Relaxed structures: F-43m ZnTe(100) on Fm-3m GeTe(100)

2 cells of ZnTe(100) on 2 of GeTe(100), with [001] along [001]; the film is strained by −2.3% and −2.3% in the plane and +2.6% along its normal. The learned potential PET-MAD placed the film on the substrate, for up to three pairs of terminations. DFT then relaxed up to 6 Å on each side of the interface, with the rest of the substrate held and the rest of the film rigid, and the same atoms of each slab alone.

The interface (16 Ge, 28 Te and 12 Zn atoms), relaxed in r2SCAN+rVV10:
56
Lattice="4.2036 4.2036 0 -4.2036 4.2036 0 0 0 53.76" pbc="T T F"
Te 0.001 4.084 7.075
Te 0.001 8.287 7.075
Ge -2.101 2.269 7.247
Ge 2.103 2.268 7.247
Ge -0.004 0.091 9.909
Ge -0.004 4.295 9.909
Te -2.101 6.205 10.029
Te 2.103 6.205 10.029
Te 0 0 13.052
Ge -2.102 2.102 13.052
Ge 2.102 2.102 13.052
Te 0 4.204 13.052
Ge 0 0 16.024
Te -2.102 2.102 16.024
Te 2.102 2.102 16.024
Ge 0 4.204 16.024
Te 0 0 18.996
Ge -2.102 2.102 18.996
Ge 2.102 2.102 18.996
Te 0 4.204 18.996
Ge 0 0 21.969
Te -2.102 2.102 21.969
Te 2.102 2.102 21.969
Ge 0 4.204 21.969
Ge 1.917 2.155 24.984
Ge -2.068 2.253 24.983
Te 0.037 4.21 24.974
Te 0.028 8.353 24.954
Ge 4.02 4.143 27.792
Te 2.064 2.072 27.943
Ge -0.039 4.463 27.934
Te -1.983 2.082 27.965
Zn 0.066 2.07 30.071
Te 0.03 4.425 30.977
Te 0.03 8.12 30.964
Zn -2.088 4.205 32.531
Zn 2.159 4.213 32.532
Te -2.069 2.105 34.1
Te -2.093 6.308 34.095
Zn 0.021 2.099 35.652
Zn 0.021 6.302 35.652
Te -4.183 4.201 37.213
Te 0.021 4.201 37.213
Zn -2.081 4.201 38.774
Zn 2.123 4.201 38.774
Te -2.081 2.099 40.335
Te -2.081 6.302 40.335
Zn 0.021 2.099 41.896
Zn 0.021 6.302 41.896
Te -4.185 4.186 43.46
Te 0.017 4.213 43.459
Zn -2.084 4.197 45.034
Zn 2.12 4.2 45.031
Te -1.771 2.095 46.662
Te 1.797 2.099 46.656
Zn 0.011 6.307 46.711

The strained slab of F-43m ZnTe(100) alone (12 Te and 12 Zn atoms), relaxed in r2SCAN+rVV10:
24
Lattice="4.2036 4.2036 0 -4.2036 4.2036 0 0 0 30.24" pbc="T T F"
Zn 0.013 2.11 7.184
Te 0.016 4.531 7.238
Te 0.019 8.098 7.235
Zn -2.085 4.21 8.861
Zn 2.119 4.207 8.859
Te -2.072 2.106 10.437
Te 2.101 2.107 10.439
Zn 0.014 2.106 11.997
Zn 0.014 6.309 11.997
Te -4.189 4.208 13.558
Te 0.014 4.208 13.558
Zn -2.087 4.208 15.119
Zn 2.116 4.208 15.119
Te -2.087 2.106 16.68
Te -2.087 6.309 16.68
Zn 0.014 2.106 18.241
Zn 0.014 6.309 18.241
Te -4.191 4.193 19.805
Te 0.01 4.221 19.804
Zn -2.09 4.204 21.379
Zn 2.113 4.207 21.376
Te -1.777 2.102 23.007
Te 1.79 2.106 23.001
Zn 0.005 6.314 23.056

The interface (16 Ge, 28 Te and 12 Zn atoms), relaxed in r2SCAN+rVV10:
56
Lattice="4.2036 4.2036 0 -4.2036 4.2036 0 0 0 57.6" pbc="T T F"
Te 0.001 4.084 7.288
Te 0.001 8.287 7.288
Ge -2.101 2.269 7.46
Ge 2.103 2.268 7.46
Ge -0.004 0.091 10.123
Ge -0.004 4.295 10.123
Te -2.101 6.205 10.242
Te 2.103 6.205 10.242
Te 0 0 13.265
Ge -2.102 2.102 13.265
Ge 2.102 2.102 13.265
Te 0 4.204 13.265
Ge 0 0 16.237
Te -2.102 2.102 16.237
Te 2.102 2.102 16.237
Ge 0 4.204 16.237
Te 0 0 19.209
Ge -2.102 2.102 19.209
Ge 2.102 2.102 19.209
Te 0 4.204 19.209
Ge 0 0 22.182
Te -2.102 2.102 22.182
Te 2.102 2.102 22.182
Ge 0 4.204 22.182
Te -0.008 4.136 25.194
Te -0.008 8.347 25.226
Ge -2.114 2.231 25.315
Ge 2.096 2.232 25.317
Ge -0.011 0.204 27.986
Ge -0.011 4.423 27.991
Te 2.087 6.243 28.15
Te -2.107 6.244 28.152
Te -0.023 3.538 31.086
Zn -1.568 3.951 33.002
Zn 1.518 3.951 33.004
Te -2.111 6.026 34.458
Te 2.057 6.028 34.458
Zn -0.028 1.75 36.016
Zn -0.027 5.993 36.043
Te -0.027 3.875 37.586
Te -0.027 8.079 37.586
Zn -2.129 3.875 39.147
Zn 2.075 3.875 39.147
Te -2.129 5.977 40.708
Te 2.075 5.977 40.708
Zn -0.027 1.773 42.269
Zn -0.027 5.977 42.269
Te -0.027 3.875 43.83
Te -0.027 8.079 43.83
Zn -2.108 3.874 45.384
Zn 2.055 3.877 45.383
Te -2.135 5.975 46.955
Te 2.076 5.977 46.962
Zn -0.025 1.215 48.409
Zn -0.031 6.524 48.402
Te -0.037 8.068 50.35

The strained slab of F-43m ZnTe(100) alone (12 Te and 12 Zn atoms), relaxed in r2SCAN+rVV10:
24
Lattice="4.2036 4.2036 0 -4.2036 4.2036 0 0 0 33.6" pbc="T T F"
Te -0.034 3.867 7.157
Zn -1.582 3.895 9.1
Zn 1.51 3.898 9.104
Te -2.136 5.994 10.55
Te 2.064 5.998 10.553
Zn -0.035 1.761 12.123
Zn -0.037 6.008 12.127
Te -0.038 3.885 13.679
Te -0.038 8.088 13.679
Zn -2.14 3.885 15.24
Zn 2.064 3.885 15.24
Te -2.14 5.987 16.801
Te 2.064 5.987 16.801
Zn -0.038 1.783 18.362
Zn -0.038 5.987 18.362
Te -0.038 3.885 19.923
Te -0.038 8.088 19.923
Zn -2.119 3.883 21.477
Zn 2.045 3.887 21.476
Te -2.146 5.985 23.048
Te 2.065 5.987 23.055
Zn -0.036 1.225 24.502
Zn -0.042 6.533 24.496
Te -0.048 8.077 26.443
